Relaxed structures from a DFT study of the reaction Sn(NMe2)4 → Sn(NMe2)3* + NMe2* (dissociative adsorption) on bare TiN(100)

They can include metastable forms and reference structures, such as a clean host or a free molecule. Learned potentials proposed many of the starting structures, and made any amorphous part.

A slab (C8H24N56SnTi52), relaxed in r2SCAN+rVV10 with the first 52 atoms held:
141
Lattice="10.77 0 0 0 10.77 0 0 0 27.5" pbc="T T F"
N 0 0 6
Ti 2.071 0.414 6
N 4.142 0.828 6
Ti 6.213 1.243 6
N 8.285 1.657 6
Ti 10.356 2.071 6
N 1.657 2.485 6
Ti 3.728 2.9 6
N 5.799 3.314 6
Ti 7.87 3.728 6
N 9.941 4.142 6
Ti 1.243 4.557 6
N 3.314 4.971 6
Ti 5.385 5.385 6
N 7.456 5.799 6
Ti 9.527 6.213 6
N 0.828 6.628 6
Ti 2.9 7.042 6
N 4.971 7.456 6
Ti 7.042 7.87 6
N 9.113 8.285 6
Ti 0.414 8.699 6
N 2.485 9.113 6
Ti 4.557 9.527 6
N 6.628 9.941 6
Ti 8.699 10.356 6
Ti 0 0 8.112
N 2.071 0.414 8.112
Ti 4.142 0.828 8.112
N 6.213 1.243 8.112
Ti 8.285 1.657 8.112
N 10.356 2.071 8.112
Ti 1.657 2.485 8.112
N 3.728 2.9 8.112
Ti 5.799 3.314 8.112
N 7.87 3.728 8.112
Ti 9.941 4.142 8.112
N 1.243 4.557 8.112
Ti 3.314 4.971 8.112
N 5.385 5.385 8.112
Ti 7.456 5.799 8.112
N 9.527 6.213 8.112
Ti 0.828 6.628 8.112
N 2.9 7.042 8.112
Ti 4.971 7.456 8.112
N 7.042 7.87 8.112
Ti 9.113 8.285 8.112
N 0.414 8.699 8.112
Ti 2.485 9.113 8.112
N 4.557 9.527 8.112
Ti 6.628 9.941 8.112
N 8.699 10.356 8.112
N 0.003 0.003 10.235
Ti 6.178 1.262 10.238
N 8.283 1.657 10.232
Ti 10.386 2.073 10.209
Ti 7.852 3.724 10.217
N 9.942 4.143 10.231
Ti 1.264 4.522 10.228
Ti 5.385 5.353 10.233
N 7.455 5.799 10.233
Ti 9.53 6.218 10.225
N 0.832 6.622 10.241
Ti 2.899 7.037 10.233
N 4.968 7.454 10.239
Ti 7.038 7.87 10.228
N 9.112 8.288 10.238
Ti 0.417 8.709 10.228
N 2.484 9.121 10.244
Ti 4.55 9.553 10.227
N 6.622 9.948 10.233
Ti 8.688 10.359 10.232
Ti 2.087 0.452 10.25
N 4.14 0.829 10.27
N 1.664 2.485 10.274
Ti 3.728 2.879 10.258
N 5.795 3.311 10.265
N 3.318 4.961 10.252
Ti 8.286 1.657 12.216
Ti 9.94 4.158 12.212
Ti 7.458 5.813 12.232
Ti 0.827 6.637 12.231
Ti 4.967 7.451 12.223
Ti 9.114 8.286 12.235
Ti 2.483 9.104 12.239
Ti 6.633 9.93 12.235
Ti 10.755 10.764 12.231
N 6.228 1.248 12.337
N 10.321 2.071 12.291
N 7.894 3.743 12.318
Ti 3.314 4.958 12.252
N 4.555 9.506 12.332
N 2.061 0.408 12.377
Ti 4.16 0.827 12.414
N 3.729 2.898 12.402
Ti 5.847 3.327 12.414
N 1.238 4.562 12.354
N 5.385 5.392 12.36
N 9.531 6.218 12.387
N 2.899 7.038 12.398
N 7.038 7.871 12.393
N 0.412 8.697 12.392
N 8.698 10.358 12.393
Ti 1.614 2.471 12.553
H 6.486 0.143 14.406
N 1.17 2.428 14.511
H 0.482 0.427 14.573
N 4.418 0.543 14.645
H 7.501 1.683 14.557
N 6.219 3.373 14.616
H 7.219 5.251 14.617
H 3.213 9.567 14.731
H 5.483 9.491 14.807
H 10.008 1.649 14.914
H 8.315 3.233 14.859
H 2.371 0.336 15.048
C 0.305 1.405 15.047
H 10.662 4.061 14.989
H 1.63 4.43 14.973
H 5.473 5.327 14.974
C 5.633 10.565 14.994
C 7.409 2.649 15.065
C 6.376 4.735 15.126
C 0.903 3.658 15.223
C 3.292 10.562 15.21
Sn 4.253 2.625 15.569
H 5.924 10.682 16.041
H 0.47 1.253 16.125
H 7.367 2.432 16.142
H 6.639 4.745 16.191
H 0.932 3.508 16.312
H 3.408 10.371 16.285
N 5.177 2.122 17.432
H 4.91 0.04 17.673
H 5.226 4.218 17.707
C 4.919 0.961 18.253
C 5.201 3.293 18.291
H 3.957 1.018 18.796
H 6.089 3.294 18.942
H 5.699 0.846 19.023
H 4.32 3.359 18.954

A slab (C8H24N56SnTi52), relaxed in r2SCAN+rVV10 with the first 52 atoms held:
141
Lattice="10.77 0 0 0 10.77 0 0 0 27.5" pbc="T T F"
N 0 0 6
Ti 2.071 0.414 6
N 4.142 0.828 6
Ti 6.213 1.243 6
N 8.285 1.657 6
Ti 10.356 2.071 6
N 1.657 2.485 6
Ti 3.728 2.9 6
N 5.799 3.314 6
Ti 7.87 3.728 6
N 9.941 4.142 6
Ti 1.243 4.557 6
N 3.314 4.971 6
Ti 5.385 5.385 6
N 7.456 5.799 6
Ti 9.527 6.213 6
N 0.828 6.628 6
Ti 2.9 7.042 6
N 4.971 7.456 6
Ti 7.042 7.87 6
N 9.113 8.285 6
Ti 0.414 8.699 6
N 2.485 9.113 6
Ti 4.557 9.527 6
N 6.628 9.941 6
Ti 8.699 10.356 6
Ti 0 0 8.112
N 2.071 0.414 8.112
Ti 4.142 0.828 8.112
N 6.213 1.243 8.112
Ti 8.285 1.657 8.112
N 10.356 2.071 8.112
Ti 1.657 2.485 8.112
N 3.728 2.9 8.112
Ti 5.799 3.314 8.112
N 7.87 3.728 8.112
Ti 9.941 4.142 8.112
N 1.243 4.557 8.112
Ti 3.314 4.971 8.112
N 5.385 5.385 8.112
Ti 7.456 5.799 8.112
N 9.527 6.213 8.112
Ti 0.828 6.628 8.112
N 2.9 7.042 8.112
Ti 4.971 7.456 8.112
N 7.042 7.87 8.112
Ti 9.113 8.285 8.112
N 0.414 8.699 8.112
Ti 2.485 9.113 8.112
N 4.557 9.527 8.112
Ti 6.628 9.941 8.112
N 8.699 10.356 8.112
Ti 2.067 0.414 10.228
N 4.141 0.832 10.238
Ti 6.217 1.252 10.228
N 8.284 1.664 10.245
Ti 10.348 2.095 10.226
N 1.65 2.491 10.237
Ti 3.719 2.903 10.231
N 5.803 3.316 10.234
Ti 7.887 3.765 10.249
Ti 1.207 4.575 10.237
N 3.312 4.971 10.229
Ti 5.415 5.388 10.207
Ti 2.883 7.039 10.217
N 4.972 7.457 10.23
Ti 7.064 7.837 10.232
Ti 0.413 8.668 10.236
N 2.485 9.114 10.233
Ti 4.56 9.533 10.224
N 6.633 9.936 10.242
Ti 8.7 10.348 10.236
N 10.767 10.768 10.241
N 9.939 4.143 10.266
N 7.462 5.799 10.274
Ti 9.527 6.194 10.256
N 0.825 6.626 10.263
N 9.118 8.275 10.256
Ti 4.143 0.831 12.235
Ti 8.284 1.649 12.24
Ti 1.661 2.476 12.236
Ti 5.784 3.305 12.23
Ti 3.317 4.97 12.212
Ti 4.967 7.474 12.214
Ti 2.489 9.131 12.231
Ti 6.628 9.95 12.233
Ti 10.766 10.764 12.227
N 10.356 2.051 12.338
N 1.258 4.561 12.339
N 5.349 5.386 12.287
N 2.924 7.058 12.32
Ti 9.115 8.266 12.266
N 2.068 0.416 12.393
N 6.212 1.241 12.392
N 3.726 2.902 12.392
N 7.858 3.721 12.375
Ti 9.954 4.144 12.418
N 9.526 6.205 12.383
Ti 0.886 6.647 12.401
N 7.038 7.875 12.358
N 0.417 8.706 12.364
N 4.561 9.533 12.387
N 8.699 10.353 12.398
Ti 7.403 5.781 12.538
H 1.475 3.586 14.522
H 2.542 5.025 14.508
N 6.941 5.727 14.517
H 6.274 3.715 14.562
N 10.152 3.942 14.61
N 1.255 6.706 14.637
H 2.286 8.567 14.669
H 8.988 2.178 14.777
H 5.003 4.925 14.84
H 3.351 6.568 14.844
H 0.48 2.163 14.902
H 5.593 7.331 14.901
C 6.066 4.694 15.021
C 2.452 5.973 15.047
H 7.32 7.744 14.984
H 0.531 8.67 14.967
C 0.593 3.246 15.064
H 8.116 3.705 15.071
C 9.053 3.19 15.222
C 6.6 6.955 15.199
C 1.42 8.067 15.152
Sn 9.968 6.103 15.413
H 0.764 3.411 16.136
H 6.183 4.549 16.106
H 2.461 5.716 16.113
H 1.638 8.08 16.229
H 9.222 3.042 16.296
H 6.562 6.816 16.29
N 10.442 5.397 17.384
H 8.427 4.764 17.486
H 1.56 6.271 17.73
C 9.207 5.195 18.123
C 0.603 6.111 18.229
H 8.794 6.127 18.552
H 0.233 7.1 18.563
H 9.36 4.501 18.964
H 0.813 5.537 19.145

A slab (C8H24N56SnTi52), relaxed in r2SCAN+rVV10 with the first 52 atoms held:
141
Lattice="10.77 0 0 0 10.77 0 0 0 27.5" pbc="T T F"
N 0 0 6
Ti 2.071 0.414 6
N 4.142 0.828 6
Ti 6.213 1.243 6
N 8.285 1.657 6
Ti 10.356 2.071 6
N 1.657 2.485 6
Ti 3.728 2.9 6
N 5.799 3.314 6
Ti 7.87 3.728 6
N 9.941 4.142 6
Ti 1.243 4.557 6
N 3.314 4.971 6
Ti 5.385 5.385 6
N 7.456 5.799 6
Ti 9.527 6.213 6
N 0.828 6.628 6
Ti 2.9 7.042 6
N 4.971 7.456 6
Ti 7.042 7.87 6
N 9.113 8.285 6
Ti 0.414 8.699 6
N 2.485 9.113 6
Ti 4.557 9.527 6
N 6.628 9.941 6
Ti 8.699 10.356 6
Ti 0 0 8.112
N 2.071 0.414 8.112
Ti 4.142 0.828 8.112
N 6.213 1.243 8.112
Ti 8.285 1.657 8.112
N 10.356 2.071 8.112
Ti 1.657 2.485 8.112
N 3.728 2.9 8.112
Ti 5.799 3.314 8.112
N 7.87 3.728 8.112
Ti 9.941 4.142 8.112
N 1.243 4.557 8.112
Ti 3.314 4.971 8.112
N 5.385 5.385 8.112
Ti 7.456 5.799 8.112
N 9.527 6.213 8.112
Ti 0.828 6.628 8.112
N 2.9 7.042 8.112
Ti 4.971 7.456 8.112
N 7.042 7.87 8.112
Ti 9.113 8.285 8.112
N 0.414 8.699 8.112
Ti 2.485 9.113 8.112
N 4.557 9.527 8.112
Ti 6.628 9.941 8.112
N 8.699 10.356 8.112
N 0 0.007 10.236
Ti 2.064 0.443 10.221
N 4.137 0.839 10.242
Ti 6.207 1.246 10.226
N 8.288 1.661 10.235
Ti 3.691 2.929 10.247
N 5.795 3.313 10.233
Ti 7.892 3.732 10.218
Ti 5.36 5.375 10.212
N 7.456 5.8 10.233
Ti 9.547 6.187 10.23
N 0.832 6.618 10.249
Ti 2.9 6.996 10.223
N 4.971 7.455 10.233
Ti 7.048 7.874 10.224
N 9.119 8.282 10.239
Ti 0.416 8.698 10.231
N 2.486 9.109 10.239
Ti 4.555 9.528 10.225
N 6.629 9.945 10.237
Ti 8.703 10.366 10.23
Ti 10.373 2.1 10.251
N 1.653 2.486 10.273
N 9.948 4.142 10.269
Ti 1.249 4.535 10.259
N 3.308 4.967 10.274
Ti 4.152 0.821 12.235
Ti 8.271 1.65 12.23
Ti 5.799 3.319 12.217
Ti 7.463 5.816 12.218
Ti 0.829 6.622 12.244
Ti 4.978 7.469 12.221
Ti 9.113 8.291 12.23
Ti 2.49 9.111 12.218
Ti 6.63 9.941 12.234
Ti 10.769 10.754 12.238
N 2.085 0.393 12.313
N 7.846 3.735 12.317
N 5.416 5.396 12.298
N 2.903 7.051 12.341
N 6.211 1.245 12.39
N 10.338 2.062 12.36
Ti 1.642 2.468 12.426
N 3.738 2.901 12.379
Ti 9.902 4.131 12.425
N 1.238 4.557 12.413
N 9.525 6.224 12.358
N 7.044 7.874 12.389
N 0.421 8.694 12.396
N 4.557 9.527 12.391
N 8.697 10.354 12.396
Ti 3.346 4.985 12.566
N 3.703 5.186 14.513
H 10.51 0.92 14.63
N 1.543 2.038 14.624
H 5.201 3.702 14.63
N 9.562 4.034 14.629
H 1.239 10.714 14.559
H 8.933 2.008 14.688
H 7.615 3.203 14.707
H 8.043 5.522 14.741
H 3.345 0.925 14.766
H 2.358 6.753 14.929
C 0.772 0.849 14.983
H 3.506 2.687 15.004
H 5.753 5.339 15.03
H 9.696 6.124 14.977
C 8.631 2.992 15.065
C 4.897 4.644 15.108
H 4.07 7.197 15.092
C 2.874 1.83 15.2
C 9.03 5.284 15.181
C 3.333 6.378 15.242
Sn 0.816 3.923 15.713
H 0.743 0.699 16.067
H 8.589 2.928 16.157
H 4.757 4.419 16.177
H 2.825 1.656 16.286
H 8.873 5.211 16.268
H 3.281 6.188 16.323
H 9.705 1.331 16.994
N 0.135 2.998 17.482
C 10.134 1.837 17.857
H 10.741 1.095 18.406
H 1.226 4.535 18.422
H 9.3 2.106 18.527
C 0.638 3.647 18.676
H 1.285 2.982 19.272
H 10.591 3.974 19.341

A slab (C8H24N56SnTi52), relaxed in r2SCAN+rVV10 with the first 52 atoms held:
141
Lattice="10.77 0 0 0 10.77 0 0 0 27.5" pbc="T T F"
N 0 0 6
Ti 2.071 0.414 6
N 4.142 0.828 6
Ti 6.214 1.243 6
N 8.285 1.657 6
Ti 10.356 2.071 6
N 1.657 2.485 6
Ti 3.728 2.9 6
N 5.799 3.314 6
Ti 7.87 3.728 6
N 9.942 4.142 6
Ti 1.243 4.557 6
N 3.314 4.971 6
Ti 5.385 5.385 6
N 7.456 5.799 6
Ti 9.527 6.214 6
N 0.828 6.628 6
Ti 2.9 7.042 6
N 4.971 7.456 6
Ti 7.042 7.87 6
N 9.113 8.285 6
Ti 0.414 8.699 6
N 2.485 9.113 6
Ti 4.557 9.527 6
N 6.628 9.942 6
Ti 8.699 10.356 6
Ti 0 0 8.112
N 2.071 0.414 8.112
Ti 4.142 0.828 8.112
N 6.214 1.243 8.112
Ti 8.285 1.657 8.112
N 10.356 2.071 8.112
Ti 1.657 2.485 8.112
N 3.728 2.9 8.112
Ti 5.799 3.314 8.112
N 7.87 3.728 8.112
Ti 9.942 4.142 8.112
N 1.243 4.557 8.112
Ti 3.314 4.971 8.112
N 5.385 5.385 8.112
Ti 7.456 5.799 8.112
N 9.527 6.214 8.112
Ti 0.828 6.628 8.112
N 2.9 7.042 8.112
Ti 4.971 7.456 8.112
N 7.042 7.87 8.112
Ti 9.113 8.285 8.112
N 0.414 8.699 8.112
Ti 2.485 9.113 8.112
N 4.557 9.527 8.112
Ti 6.628 9.942 8.112
N 8.699 10.356 8.112
N 10.766 0.005 10.241
Ti 2.068 0.41 10.224
N 4.143 0.828 10.233
Ti 6.213 1.276 10.232
Ti 10.335 2.106 10.229
N 1.657 2.485 10.231
Ti 3.746 2.904 10.216
Ti 1.212 4.555 10.209
N 3.315 4.97 10.232
Ti 5.42 5.365 10.238
N 0.825 6.625 10.235
Ti 2.91 7.039 10.232
N 4.977 7.45 10.234
Ti 7.049 7.845 10.226
N 9.114 8.277 10.244
Ti 0.412 8.689 10.228
N 2.487 9.11 10.237
Ti 4.561 9.527 10.228
N 6.63 9.944 10.239
Ti 8.699 10.361 10.232
N 8.28 1.667 10.252
N 5.804 3.316 10.265
Ti 7.87 3.749 10.259
N 9.935 4.142 10.274
N 7.458 5.798 10.27
Ti 9.511 6.176 10.25
Ti 4.14 0.813 12.231
Ti 1.659 2.47 12.213
Ti 3.312 4.971 12.215
Ti 0.843 6.635 12.231
Ti 4.966 7.468 12.235
Ti 9.115 8.294 12.238
Ti 2.485 9.112 12.234
Ti 6.632 9.947 12.222
Ti 0.001 10.761 12.231
Ti 8.284 1.671 12.253
N 3.703 2.885 12.319
N 1.278 4.557 12.29
N 5.37 5.379 12.338
N 7.044 7.892 12.33
N 2.067 0.41 12.387
N 6.213 1.236 12.358
N 10.36 2.065 12.355
Ti 5.749 3.3 12.42
N 7.87 3.73 12.402
Ti 7.441 5.801 12.413
N 9.538 6.22 12.378
N 2.901 7.039 12.394
N 0.416 8.701 12.393
N 4.561 9.527 12.393
N 8.699 10.359 12.397
Ti 9.987 4.158 12.551
H 5.113 6.451 14.417
N 10.433 4.203 14.511
N 5.39 3.241 14.603
H 4.103 4.927 14.575
N 7.187 6.083 14.646
H 0.34 6.208 14.573
H 4.404 1.356 14.655
H 8.376 7.84 14.749
H 6.104 7.896 14.759
H 3.3 3.377 14.895
H 1.591 4.993 14.913
H 6.159 1.296 14.959
H 9.989 2.198 14.972
H 0.954 2.58 14.985
C 0.522 5.231 15.046
C 5.967 6.827 14.984
C 5.258 1.884 15.132
C 4.212 3.961 15.079
H 9.229 6.306 15.066
C 10.71 2.975 15.222
C 8.302 6.841 15.223
Sn 7.385 3.988 15.544
H 5.691 6.751 16.039
H 0.356 5.382 16.125
H 5.032 1.887 16.207
H 4.277 4.172 16.157
H 10.683 3.124 16.311
H 8.175 7.024 16.298
N 6.556 4.419 17.444
H 6.749 2.338 17.708
H 6.654 6.508 17.682
C 6.431 5.606 18.249
C 6.469 3.237 18.272
H 5.45 3.068 18.662
H 5.415 5.726 18.667
H 7.14 3.288 19.146
H 7.123 5.591 19.108

A slab (C8H24N56SnTi52), relaxed in r2SCAN+rVV10 with the first 52 atoms held:
141
Lattice="10.77 0 0 0 10.77 0 0 0 27.5" pbc="T T F"
N 0 0 6
Ti 2.071 0.414 6
N 4.142 0.828 6
Ti 6.213 1.243 6
N 8.285 1.657 6
Ti 10.356 2.071 6
N 1.657 2.485 6
Ti 3.728 2.9 6
N 5.799 3.314 6
Ti 7.87 3.728 6
N 9.941 4.142 6
Ti 1.243 4.557 6
N 3.314 4.971 6
Ti 5.385 5.385 6
N 7.456 5.799 6
Ti 9.527 6.213 6
N 0.828 6.628 6
Ti 2.9 7.042 6
N 4.971 7.456 6
Ti 7.042 7.87 6
N 9.113 8.285 6
Ti 0.414 8.699 6
N 2.485 9.113 6
Ti 4.557 9.527 6
N 6.628 9.941 6
Ti 8.699 10.356 6
Ti 0 0 8.112
N 2.071 0.414 8.112
Ti 4.142 0.828 8.112
N 6.213 1.243 8.112
Ti 8.285 1.657 8.112
N 10.356 2.071 8.112
Ti 1.657 2.485 8.112
N 3.728 2.9 8.112
Ti 5.799 3.314 8.112
N 7.87 3.728 8.112
Ti 9.941 4.142 8.112
N 1.243 4.557 8.112
Ti 3.314 4.971 8.112
N 5.385 5.385 8.112
Ti 7.456 5.799 8.112
N 9.527 6.213 8.112
Ti 0.828 6.628 8.112
N 2.9 7.042 8.112
Ti 4.971 7.456 8.112
N 7.042 7.87 8.112
Ti 9.113 8.285 8.112
N 0.414 8.699 8.112
Ti 2.485 9.113 8.112
N 4.557 9.527 8.112
Ti 6.628 9.941 8.112
N 8.699 10.356 8.112
Ti 2.065 0.44 10.218
N 4.14 0.831 10.238
Ti 6.208 1.253 10.224
N 8.289 1.666 10.243
Ti 10.389 2.091 10.231
Ti 3.689 2.9 10.232
N 5.795 3.318 10.243
Ti 7.883 3.756 10.242
N 9.942 4.143 10.227
Ti 1.228 4.551 10.246
N 3.313 4.97 10.243
Ti 5.405 5.387 10.234
Ti 9.534 6.199 10.25
Ti 2.877 7.028 10.235
N 4.967 7.453 10.242
Ti 7.05 7.846 10.23
N 9.116 8.283 10.236
Ti 0.421 8.676 10.231
N 2.484 9.115 10.242
Ti 4.555 9.526 10.226
N 6.628 9.94 10.237
Ti 8.7 10.361 10.221
N 0 10.768 10.236
N 1.656 2.489 10.264
N 7.463 5.801 10.259
N 0.825 6.619 10.265
Ti 0.002 0.007 12.226
Ti 4.15 0.824 12.231
Ti 8.269 1.642 12.229
Ti 5.809 3.321 12.232
Ti 3.306 4.977 12.235
Ti 4.97 7.461 12.233
Ti 9.109 8.306 12.222
Ti 2.489 9.104 12.23
Ti 6.626 9.947 12.227
N 2.079 0.391 12.331
Ti 9.947 4.094 12.279
N 1.251 4.555 12.343
N 9.521 6.234 12.335
N 6.211 1.246 12.393
N 10.359 2.057 12.358
N 3.733 2.902 12.363
N 7.862 3.716 12.361
N 5.379 5.389 12.386
Ti 7.451 5.818 12.4
Ti 0.823 6.648 12.402
N 2.903 7.048 12.391
N 7.037 7.888 12.359
N 0.413 8.71 12.36
N 4.558 9.53 12.39
N 8.697 10.359 12.395
Ti 1.675 2.475 12.571
N 1.75 2.263 14.536
N 7.674 5.854 14.636
N 0.625 6.551 14.65
H 10.642 1.348 14.743
H 3.608 3.177 14.905
H 6.977 3.871 14.862
H 1.849 4.843 14.868
Sn 9.757 5.01 14.938
H 8.115 7.907 14.912
H 10.393 8.397 14.947
H 2.706 6.402 15.047
H 1.379 8.496 15.026
H 1.261 0.264 15.051
H 5.741 5.126 15.11
H 6.413 7.498 15.107
C 0.879 1.299 15.167
H 3.545 1.461 15.346
C 2.958 2.403 15.315
C 6.795 4.868 15.281
C 1.773 5.861 15.262
C 7.437 7.138 15.293
C 0.514 7.864 15.286
H 0.792 1.48 16.248
H 2.731 2.66 16.361
H 6.974 4.816 16.363
H 1.67 5.792 16.354
H 7.569 7.061 16.38
H 0.487 7.787 16.378
H 9.8 2.9 16.96
N 9.645 4.992 17.007
H 9.526 7.044 17.436
C 9.951 3.735 17.651
C 9.806 6.102 17.91
H 0.221 3.675 18.019
H 0.069 6.212 18.288
H 9.294 3.568 18.518
H 9.161 5.979 18.795

A slab (C8H24N56SnTi52), relaxed in r2SCAN+rVV10 with the first 52 atoms held:
141
Lattice="10.77 0 0 0 10.77 0 0 0 27.5" pbc="T T F"
N 0 0 6
Ti 2.071 0.414 6
N 4.142 0.828 6
Ti 6.213 1.243 6
N 8.285 1.657 6
Ti 10.356 2.071 6
N 1.657 2.485 6
Ti 3.728 2.9 6
N 5.799 3.314 6
Ti 7.87 3.728 6
N 9.941 4.142 6
Ti 1.243 4.557 6
N 3.314 4.971 6
Ti 5.385 5.385 6
N 7.456 5.799 6
Ti 9.527 6.213 6
N 0.828 6.628 6
Ti 2.9 7.042 6
N 4.971 7.456 6
Ti 7.042 7.87 6
N 9.113 8.285 6
Ti 0.414 8.699 6
N 2.485 9.113 6
Ti 4.557 9.527 6
N 6.628 9.941 6
Ti 8.699 10.356 6
Ti 0 0 8.112
N 2.071 0.414 8.112
Ti 4.142 0.828 8.112
N 6.213 1.243 8.112
Ti 8.285 1.657 8.112
N 10.356 2.071 8.112
Ti 1.657 2.485 8.112
N 3.728 2.9 8.112
Ti 5.799 3.314 8.112
N 7.87 3.728 8.112
Ti 9.941 4.142 8.112
N 1.243 4.557 8.112
Ti 3.314 4.971 8.112
N 5.385 5.385 8.112
Ti 7.456 5.799 8.112
N 9.527 6.213 8.112
Ti 0.828 6.628 8.112
N 2.9 7.042 8.112
Ti 4.971 7.456 8.112
N 7.042 7.87 8.112
Ti 9.113 8.285 8.112
N 0.414 8.699 8.112
Ti 2.485 9.113 8.112
N 4.557 9.527 8.112
Ti 6.628 9.941 8.112
N 8.699 10.356 8.112
N 10.764 0.004 10.243
Ti 2.056 0.447 10.231
N 4.143 0.83 10.237
Ti 6.232 1.251 10.231
Ti 10.354 2.083 10.246
Ti 3.7 2.895 10.211
N 5.799 3.314 10.238
Ti 7.893 3.729 10.245
N 9.943 4.142 10.226
Ti 1.235 4.519 10.231
N 3.316 4.969 10.237
Ti 5.413 5.389 10.232
Ti 9.507 6.195 10.24
N 0.825 6.62 10.243
Ti 2.901 7.036 10.223
N 4.972 7.455 10.24
Ti 7.047 7.853 10.236
N 9.111 8.286 10.242
Ti 0.41 8.701 10.227
N 2.481 9.119 10.24
Ti 4.555 9.527 10.225
N 6.628 9.94 10.242
Ti 8.693 10.379 10.237
N 8.288 1.663 10.264
N 1.653 2.484 10.263
N 7.46 5.794 10.259
Ti 10.761 0 12.238
Ti 4.144 0.823 12.227
Ti 5.793 3.314 12.217
Ti 3.31 4.97 12.229
Ti 0.834 6.645 12.228
Ti 4.964 7.457 12.235
Ti 9.111 8.28 12.236
Ti 2.485 9.105 12.229
Ti 6.624 9.942 12.235
N 10.359 2.062 12.34
N 3.749 2.901 12.328
N 7.853 3.726 12.336
Ti 9.984 4.155 12.277
N 2.069 0.408 12.363
N 6.201 1.24 12.362
Ti 8.263 1.652 12.402
N 1.254 4.56 12.356
N 5.372 5.382 12.359
Ti 7.444 5.797 12.402
N 9.536 6.228 12.36
N 2.898 7.042 12.393
N 7.035 7.873 12.387
N 0.414 8.7 12.394
N 4.551 9.527 12.39
N 8.693 10.351 12.39
Ti 1.671 2.478 12.55
N 1.929 2.52 14.526
N 8.285 1.864 14.648
N 7.514 5.575 14.637
H 1.78 4.595 14.802
H 2.052 0.456 14.905
H 10.333 1.373 14.87
H 3.452 3.963 14.866
Sn 9.084 3.97 14.941
H 5.797 4.374 14.93
H 9.086 6.97 14.857
H 6.755 0.44 15.016
H 3.606 1.306 15.038
H 6.2 2.11 14.956
C 2.39 3.748 15.126
H 5.505 6.102 15.098
H 7.457 7.642 15.109
H 9.206 10.765 15.051
C 2.508 1.395 15.22
C 9.358 1.063 15.262
C 7.026 1.474 15.284
C 6.238 5.305 15.297
C 8.095 6.764 15.279
H 2.353 3.704 16.224
H 2.391 1.49 16.309
H 9.38 1.19 16.354
H 7.092 1.518 16.377
H 6.358 5.229 16.385
H 8.213 6.618 16.36
N 9.052 4.074 17.009
H 0.288 4.688 16.986
H 7.096 3.425 17.418
C 10.333 4.227 17.662
C 8.07 3.509 17.901
H 10.764 3.27 18.007
H 8.346 2.505 18.273
H 10.246 4.877 18.546
H 7.941 4.147 18.789

A slab (C8H24N56SnTi52), relaxed in r2SCAN+rVV10 with the first 52 atoms held:
141
Lattice="10.77 0 0 0 10.77 0 0 0 27.5" pbc="T T F"
N 0 0 6
Ti 2.071 0.414 6
N 4.142 0.828 6
Ti 6.213 1.243 6
N 8.285 1.657 6
Ti 10.356 2.071 6
N 1.657 2.485 6
Ti 3.728 2.9 6
N 5.799 3.314 6
Ti 7.87 3.728 6
N 9.941 4.142 6
Ti 1.243 4.557 6
N 3.314 4.971 6
Ti 5.385 5.385 6
N 7.456 5.799 6
Ti 9.527 6.213 6
N 0.828 6.628 6
Ti 2.9 7.042 6
N 4.971 7.456 6
Ti 7.042 7.87 6
N 9.113 8.285 6
Ti 0.414 8.699 6
N 2.485 9.113 6
Ti 4.557 9.527 6
N 6.628 9.941 6
Ti 8.699 10.356 6
Ti 0 0 8.112
N 2.071 0.414 8.112
Ti 4.142 0.828 8.112
N 6.213 1.243 8.112
Ti 8.285 1.657 8.112
N 10.356 2.071 8.112
Ti 1.657 2.485 8.112
N 3.728 2.9 8.112
Ti 5.799 3.314 8.112
N 7.87 3.728 8.112
Ti 9.941 4.142 8.112
N 1.243 4.557 8.112
Ti 3.314 4.971 8.112
N 5.385 5.385 8.112
Ti 7.456 5.799 8.112
N 9.527 6.213 8.112
Ti 0.828 6.628 8.112
N 2.9 7.042 8.112
Ti 4.971 7.456 8.112
N 7.042 7.87 8.112
Ti 9.113 8.285 8.112
N 0.414 8.699 8.112
Ti 2.485 9.113 8.112
N 4.557 9.527 8.112
Ti 6.628 9.941 8.112
N 8.699 10.356 8.112
Ti 2.09 0.395 10.24
N 4.143 0.83 10.226
Ti 6.201 1.241 10.246
N 8.28 1.651 10.243
Ti 10.353 2.067 10.226
N 1.664 2.483 10.243
Ti 3.765 2.892 10.231
Ti 7.837 3.713 10.23
N 9.936 4.138 10.239
Ti 1.249 4.558 10.223
N 3.316 4.973 10.237
Ti 5.39 5.357 10.211
N 7.455 5.8 10.237
Ti 9.527 6.212 10.225
N 0.83 6.629 10.24
Ti 2.896 7.07 10.232
N 4.97 7.456 10.238
Ti 7.034 7.889 10.231
N 9.115 8.285 10.242
Ti 0.431 8.704 10.235
Ti 4.556 9.55 10.245
Ti 8.675 10.35 10.237
N 10.769 10.768 10.242
N 5.8 3.31 10.263
N 2.49 9.117 10.259
N 6.622 9.945 10.264
Ti 8.284 1.648 12.237
Ti 1.639 2.491 12.228
Ti 9.95 4.142 12.228
Ti 3.314 4.967 12.229
Ti 7.461 5.801 12.228
Ti 0.828 6.621 12.235
Ti 4.971 7.45 12.218
Ti 9.112 8.281 12.235
Ti 0.004 10.768 12.235
Ti 4.13 0.871 12.277
N 6.222 1.246 12.341
N 5.383 5.406 12.328
N 4.558 9.51 12.336
N 2.057 0.423 12.359
N 10.355 2.071 12.394
N 3.724 2.912 12.356
N 7.876 3.725 12.362
N 1.242 4.555 12.393
N 9.528 6.208 12.391
N 2.903 7.029 12.36
N 7.044 7.858 12.362
N 0.411 8.691 12.386
Ti 2.487 9.101 12.402
Ti 6.632 9.921 12.404
N 8.704 10.35 12.391
Ti 5.808 3.327 12.549
N 5.77 3.589 14.525
N 2.698 9.176 14.636
N 6.417 9.941 14.648
H 3.694 3.444 14.801
H 1.315 10.759 14.849
H 6.918 1.216 14.873
H 7.835 3.726 14.894
H 4.333 5.114 14.88
H 3.885 7.451 14.938
Sn 4.312 10.743 14.941
H 6.974 5.275 15.026
H 6.163 7.856 14.954
H 7.834 8.406 15.019
H 8.29 0.082 15.058
C 4.543 4.048 15.13
H 2.154 7.173 15.099
H 0.63 9.136 15.102
C 6.895 4.177 15.212
C 7.222 0.239 15.265
C 2.956 7.9 15.3
C 6.8 8.68 15.285
C 1.512 9.768 15.272
H 4.588 4 16.227
H 6.805 4.064 16.302
H 7.092 0.261 16.357
H 3.028 8.022 16.388
H 6.753 8.745 16.377
H 1.656 9.887 16.354
H 3.599 1.943 16.993
N 4.207 10.706 17.008
H 4.847 8.744 17.406
C 4.046 1.211 17.67
C 4.759 9.714 17.896
H 4.998 1.635 18.035
H 5.759 9.984 18.283
H 3.381 1.118 18.542
H 4.111 9.577 18.777
